Relaxed surfaces of Cu3AsO4 (I-42m)

Miller indices refer to the conventional cell with roughly a = 4.6 Å, c = 9.1 Å. A slab's termination, or an adsorbate's site, needn't be the most stable one. Unless it was free, the lattice is the bulk crystal's, which may come from another functional.

A (112) slab with C added as an adsorbate (As3CCu9O12), relaxed in RPBE with the first 12 atoms held:
25
Lattice="5.757 0 0 0 6.6718 0 0 0 20.5255" pbc="T T F"
As 3.896 0 5.383
O 4.699 1.434 6.238
O 4.699 5.237 6.238
O 2.374 0 6.331
Cu 4.35 3.336 6.273
Cu 0.884 1.305 6.408
Cu 0.884 5.367 6.408
O 1.828 3.336 6.793
Cu 1.891 0 8.539
Cu 4.77 1.668 8.539
As 1.891 3.336 8.539
Cu 4.77 5.004 8.539
O 2.765 1.92 9.073
O 0.263 3.333 9.219
O 2.753 4.763 9.175
O 5.714 0.003 9.436
Cu 3.239 4.624 11.189
As 0.025 6.631 11.204
Cu 5.496 3.388 11.269
Cu 2.62 0.994 11.578
O 0.752 1.47 11.739
O 0.88 5.222 11.707
O 4.136 6.553 11.777
C 4.08 3.592 12.554
O 3.958 3.374 13.695
